Relaxed surfaces of InSiAsO6 (P-31c)

Miller indices refer to the conventional cell with roughly a = 4.7 Å, c = 9.2 Å. A slab's termination, or an adsorbate's site, needn't be the most stable one. Unless it was free, the lattice is the bulk crystal's, which may come from another functional.

A (10-12) slab (8 As, 8 In, 48 O and 8 Si atoms), relaxed in r2SCAN:
72
Lattice="4.7463 0 0 0 12.3285 0 0 0 25.6736" pbc="T T F"
O 1.472 6.108 7.191
O 3.801 12.301 7.188
O 3.037 2.423 7.349
O 0.61 8.607 7.293
Si 2.563 0.947 7.889
O 3.876 5.439 7.872
As 0.142 7.049 7.857
O 1.567 11.58 7.862
In 4.638 3.378 8.238
In 2.272 9.572 8.278
O 0.962 1.439 8.352
O 3.241 7.607 8.386
Si 2.399 5.999 8.641
As 0.045 12.152 8.629
O 1.74 4.38 9.042
O 4.124 10.49 9.094
O 3.304 0.727 9.398
O 0.957 6.88 9.403
O 1.463 9.519 10.244
O 3.895 3.359 10.251
O 3.042 5.858 10.323
O 0.671 11.973 10.37
As 2.369 4.216 10.751
Si 4.743 10.379 10.762
O 1.47 2.648 11.04
O 3.889 8.822 11.029
In 2.36 0.66 11.326
In 4.729 6.827 11.348
O 3.283 11.021 11.537
O 0.863 4.848 11.554
Si 0.004 3.303 11.802
As 2.377 9.46 11.819
O 4.127 1.67 12.156
O 1.755 7.788 12.211
O 3.278 4.15 12.347
O 0.855 10.324 12.339
O 1.518 0.629 13.335
O 3.841 6.803 13.327
O 0.618 3.165 13.462
O 2.992 9.283 13.518
As 4.742 1.493 13.854
Si 2.37 7.65 13.872
O 1.51 6.104 14.12
O 3.837 12.26 14.137
In 2.39 4.125 14.326
In 0.013 10.293 14.348
O 3.23 2.131 14.645
O 0.903 8.304 14.634
Si 2.376 0.574 14.912
As 0.004 6.737 14.923
O 1.702 11.308 15.303
O 0.91 1.433 15.43
O 4.078 5.095 15.351
O 3.225 7.594 15.423
O 1.416 4.073 16.27
O 3.815 10.225 16.275
O 2.995 0.462 16.58
O 0.633 6.572 16.632
Si 4.72 4.954 17.033
As 2.328 11.129 17.045
O 3.878 3.345 17.288
O 1.411 9.513 17.321
In 0.101 1.38 17.396
In 2.481 7.574 17.435
As 2.232 3.903 17.817
O 3.243 5.514 17.802
Si 4.556 10.005 17.784
O 0.806 11.701 17.811
O 4.082 8.53 18.325
O 1.763 2.346 18.381
O 0.901 4.844 18.483
O 3.318 10.98 18.486

A (10-13) slab (10 As, 10 In, 60 O and 10 Si atoms), relaxed in r2SCAN with the first 34 atoms held:
90
Lattice="4.7463 0 0 2.3731 15.3775 0 0 0 26.3951" pbc="T T F"
O 4.126 12.333 11.149
Si 4.746 14.001 11.143
O 3.225 0.185 11.215
In 2.373 2.193 11.347
O 1.521 4.202 11.479
O 2.994 7.431 11.545
Si 2.373 5.763 11.552
O 3.274 14.7 11.858
O 6.268 11.082 12.082
O 4.126 2.95 12.411
As 4.746 4.664 12.37
O 5.647 6.248 12.426
In 4.746 8.234 12.575
O 3.846 10.219 12.724
O 5.367 13.517 12.739
As 4.746 11.803 12.78
O 3.225 5.386 13.069
O 1.472 1.767 13.293
O 1.752 9.037 13.605
Si 2.373 10.705 13.598
O 3.225 12.266 13.671
In 2.373 14.274 13.803
O 3.895 0.905 13.935
Si 4.746 2.467 14.008
O 5.367 4.135 14.001
O 5.647 11.404 14.314
O 3.895 7.785 14.537
As 2.373 1.368 14.826
O 3.274 2.952 14.882
O 4.126 15.032 14.867
In 2.373 4.938 15.031
O 1.472 6.923 15.18
As 2.373 8.507 15.236
O 2.994 10.221 15.195
O 5.172 12.823 7.037
O 3.918 2.215 7.113
O 4.299 9.836 7.345
O 1.571 1.319 7.653
O 3.122 4.687 7.752
As 4.462 11.466 7.83
In 4.799 14.739 7.856
As 2.641 3.065 7.974
O 1.45 8.347 8.347
O 2.999 12.1 8.308
Si 4.878 1.811 8.518
O 0.982 3.425 8.529
O 4.226 0.146 8.599
O 3.883 7.495 8.895
In 4.687 5.509 8.964
Si 4.79 9.055 8.989
O 5.366 10.842 9.191
O 3.421 2.537 9.437
O 3.888 14.341 9.653
As 2.347 7.972 9.833
O 1.754 6.207 9.915
O 3.304 9.529 9.855
O 0.711 1.383 10.155
In 2.387 11.474 10.227
O 6.194 13.533 10.222
As 2.374 15.085 10.352
O 5.591 8.69 10.585
O 3.832 5.035 10.828
O 0.836 2.051 15.484
O 6.255 13.878 15.734
Si 4.762 7.442 16.124
O 5.624 8.997 16.114
In 4.714 10.993 16.293
O 3.996 5.851 16.4
O 3.901 12.994 16.433
O 2.985 0.891 16.476
Si 4.799 14.503 16.521
O 1.397 4.347 16.696
O 3.269 8.191 16.732
O 6.481 11.692 17.239
In 4.784 1.497 17.404
As 2.378 13.447 17.404
O 3.345 15.004 17.417
O 5.386 7.163 17.728
O 5.679 14.245 17.979
O 3.916 10.377 18.088
Si 1.781 3.95 18.185
As 4.31 5.693 18.219
O 3.408 4.128 18.367
O 1.347 2.444 18.571
In 2.28 8.271 18.605
Si 2.616 11.152 18.606
O 2.911 12.74 18.978
O 0.895 5.024 19.103
O 3.33 6.625 19.241
O 1.801 10.044 19.46

A (11-24) slab (14 As, 14 In, 84 O and 14 Si atoms), relaxed in r2SCAN:
126
Lattice="8.2208 0 0 0 13.2105 0 0 0 24.8037" pbc="T T F"
O 8.196 0.875 7.031
O 0.025 7.481 7.031
O 5.793 1.188 7.349
O 2.428 7.794 7.349
O 2.489 1.229 7.365
O 5.692 5.146 7.384
O 5.732 7.834 7.365
O 2.529 11.751 7.384
O 0.03 5.247 7.477
O 2.497 5.192 7.461
O 5.724 11.797 7.461
O 8.191 11.853 7.477
In 0.012 3.066 7.645
Si 1.435 6.4 7.627
As 6.774 6.43 7.586
In 8.208 9.671 7.645
As 1.447 13.035 7.586
Si 6.786 13.006 7.627
O 4.086 2.731 8.748
O 4.135 9.337 8.748
In 4.056 4.907 8.84
In 4.165 11.513 8.84
As 5.472 1.596 9.041
O 1.556 2.903 8.985
O 6.701 2.964 9.014
As 2.749 8.201 9.041
O 6.665 9.508 8.985
O 1.52 9.569 9.014
Si 2.76 1.597 9.053
Si 5.461 8.203 9.053
O 6.801 0.249 9.271
O 1.487 0.271 9.292
O 4.083 0.454 9.335
O 1.42 6.854 9.271
O 6.733 6.876 9.292
O 4.138 7.06 9.335
O 8.195 4.45 10.445
O 0.026 11.055 10.445
O 5.616 4.61 10.622
O 2.604 11.216 10.622
Si 6.826 3.33 10.748
O 2.625 4.637 10.652
Si 1.395 9.935 10.748
O 5.596 11.242 10.652
In 0.005 0.016 10.844
O 2.62 1.968 10.809
O 5.632 2.003 10.829
As 1.393 3.324 10.76
In 8.215 6.622 10.844
O 2.589 8.609 10.829
O 5.601 8.574 10.809
As 6.828 9.93 10.76
O 8.196 2.195 11.024
O 0.025 8.801 11.024
O 4.077 6.152 12.121
O 4.144 12.758 12.121
O 1.546 6.306 12.287
O 6.703 6.347 12.332
O 6.675 12.912 12.287
O 1.517 12.952 12.332
In 4.11 1.705 12.402
Si 2.762 5.008 12.402
As 5.455 5.008 12.402
In 4.11 8.311 12.402
As 2.765 11.613 12.402
Si 5.459 11.613 12.402
O 1.546 3.709 12.517
O 6.703 3.669 12.472
O 1.517 10.274 12.472
O 6.675 10.315 12.517
O 4.077 3.863 12.682
O 4.144 10.469 12.682
O 0.025 1.215 13.779
O 8.196 7.82 13.779
As 6.828 0.086 14.044
O 2.589 1.407 13.975
O 5.601 1.442 13.994
In 8.215 3.394 13.96
As 1.393 6.691 14.044
O 2.62 8.047 13.994
O 5.632 8.012 13.975
In 0.005 9.999 13.96
Si 1.395 0.081 14.055
Si 6.826 6.686 14.055
O 2.625 5.379 14.151
O 5.616 5.405 14.182
O 2.604 12.011 14.182
O 5.596 11.984 14.151
O 8.195 5.566 14.359
O 0.026 12.171 14.359
O 4.138 2.956 15.469
O 6.733 3.139 15.512
O 1.42 3.162 15.532
O 4.083 9.561 15.469
O 1.487 9.745 15.512
O 6.801 9.767 15.532
O 1.52 0.447 15.79
O 6.665 0.507 15.819
As 2.749 1.815 15.763
Si 5.461 1.813 15.751
O 1.556 7.113 15.819
O 6.701 7.052 15.79
Si 2.76 8.418 15.751
As 5.472 8.42 15.763
In 4.056 5.108 15.964
In 4.165 11.714 15.964
O 4.135 0.679 16.056
O 4.086 7.284 16.056
In 8.208 0.345 17.159
Si 1.435 3.615 17.176
As 6.774 3.586 17.218
In 0.012 6.95 17.159
As 1.447 10.191 17.218
Si 6.786 10.221 17.176
O 0.03 4.768 17.327
O 2.497 4.824 17.343
O 5.724 11.429 17.343
O 8.191 11.374 17.327
O 5.732 2.182 17.439
O 5.692 4.87 17.419
O 2.489 8.787 17.439
O 2.529 11.475 17.419
O 2.428 2.222 17.454
O 5.793 8.827 17.454
O 0.025 2.535 17.773
O 8.196 9.14 17.773

A (2-1-12) slab (10 As, 10 In, 60 O and 10 Si atoms), relaxed in r2SCAN:
90
Lattice="8.2208 0 0 0 10.341 0 0 0 25.2841" pbc="T T F"
O 2.64 10.249 6.899
O 5.781 10.204 6.898
In 4.245 8.84 7.403
O 4.127 5.336 7.497
O 2.552 7.436 7.474
O 5.7 7.352 7.53
O 0.119 9.065 7.503
Si 7.091 10.135 7.76
O 0.013 1.075 7.901
As 1.455 0.084 8.046
As 2.843 6.072 8.437
Si 5.371 6.066 8.474
O 2.54 4.363 9.217
O 5.609 4.42 9.172
O 6.756 9.595 9.324
O 2.438 1.168 9.351
O 1.558 9.365 9.432
O 0.012 4.134 9.546
O 1.412 6.35 9.497
O 6.748 6.391 9.502
In 8.178 7.925 9.491
O 4.086 9.505 9.52
O 5.541 1.434 9.552
In 4.012 2.822 9.572
O 4.123 6.623 9.561
Si 1.319 4.82 10.421
As 6.87 4.804 10.414
As 5.46 10.268 10.428
Si 2.721 10.133 10.483
O 1.519 3.34 11.4
O 0.025 5.53 11.435
O 2.604 8.602 11.447
O 5.611 8.641 11.431
O 4.005 0.492 11.46
O 6.661 3.337 11.467
O 2.551 5.438 11.63
O 1.473 0.328 11.655
O 6.689 0.342 11.739
O 4.119 3.275 11.685
O 5.621 5.415 11.681
In 4.126 7.038 11.684
O 8.158 8.451 11.671
In 8.196 1.869 11.813
As 2.723 3.944 12.642
Si 5.474 3.944 12.642
As 1.341 9.114 12.642
Si 6.788 9.114 12.642
In 8.196 6.018 13.471
O 6.689 7.545 13.545
In 4.126 0.849 13.601
O 5.621 2.472 13.603
O 4.119 4.612 13.599
O 1.473 7.559 13.629
O 8.158 9.777 13.613
O 2.551 2.449 13.654
O 0.025 2.357 13.849
O 6.661 4.55 13.817
O 4.005 7.395 13.824
O 2.604 9.626 13.837
O 1.519 4.547 13.884
O 5.611 9.587 13.854
Si 2.721 8.095 14.801
Si 1.319 3.067 14.863
As 6.87 3.083 14.87
As 5.46 7.96 14.856
O 4.123 1.264 15.724
O 0.012 3.753 15.738
In 4.012 5.065 15.712
O 5.541 6.453 15.732
O 1.412 1.537 15.787
O 6.748 1.496 15.782
O 4.086 8.723 15.764
In 8.178 10.303 15.793
O 2.438 6.719 15.933
O 1.558 8.863 15.853
O 6.756 8.633 15.96
O 2.54 3.524 16.067
O 5.609 3.467 16.112
As 2.843 1.815 16.847
Si 5.371 1.821 16.81
As 1.455 7.803 17.238
O 0.013 6.812 17.383
Si 7.091 8.093 17.524
O 2.552 0.451 17.81
O 5.7 0.535 17.754
O 4.127 2.551 17.787
O 0.119 9.163 17.782
In 4.245 9.388 17.881
O 2.64 7.979 18.385
O 5.781 8.024 18.386
